Relaxed structures from a DFT study of gaseous Zn(allyl)Cl; name: (allyl)chlorozinc

They can include metastable forms and fragments. An ion may have rearranged or come apart. Learned potentials proposed many of the starting structures.

The neutral form of Zn(allyl)Cl (3 C, 1 Cl, 5 H and 1 Zn atoms, singlet), relaxed in ωB97X-D3(BJ):
10
pbc="F F F"
Zn -1.169 -0.638 1.598
C 0.038 0.611 0.731
C 0.745 -0.06 -0.403
C 0.453 0.086 -1.692
H -0.548 1.464 0.38
H 0.748 0.976 1.479
H 1.555 -0.736 -0.129
H -0.342 0.747 -2.023
H 1.003 -0.448 -2.459
Cl -2.483 -2.002 2.518

The cation of Zn(allyl)Cl (3 C, 1 Cl, 5 H and 1 Zn atoms, charge +1, doublet), relaxed in ωB97X-D3(BJ):
10
pbc="F F F"
Zn -0.834 -0.267 1.598
C 0.39 0.969 0.462
C 0.719 -0.101 -0.389
C 0.009 -0.412 -1.552
H -0.328 1.716 0.121
H 1.114 1.29 1.21
H 1.576 -0.722 -0.131
H 0.319 -1.233 -2.187
H -0.852 0.176 -1.856
Cl -2.114 -1.416 2.725

The anion of Zn(allyl)Cl (3 C, 1 Cl, 5 H and 1 Zn atoms, charge -1, doublet), relaxed in ωB97X-D3(BJ):
10
pbc="F F F"
Zn -0.916 -0.457 2.025
C 0.573 0.315 0.803
C 0.232 -0.057 -0.574
C -0.263 0.736 -1.537
H 0.67 1.393 0.947
H 1.468 -0.202 1.162
H 0.334 -1.118 -0.805
H -0.408 1.802 -1.373
H -0.556 0.337 -2.503
Cl -1.134 -2.751 1.856
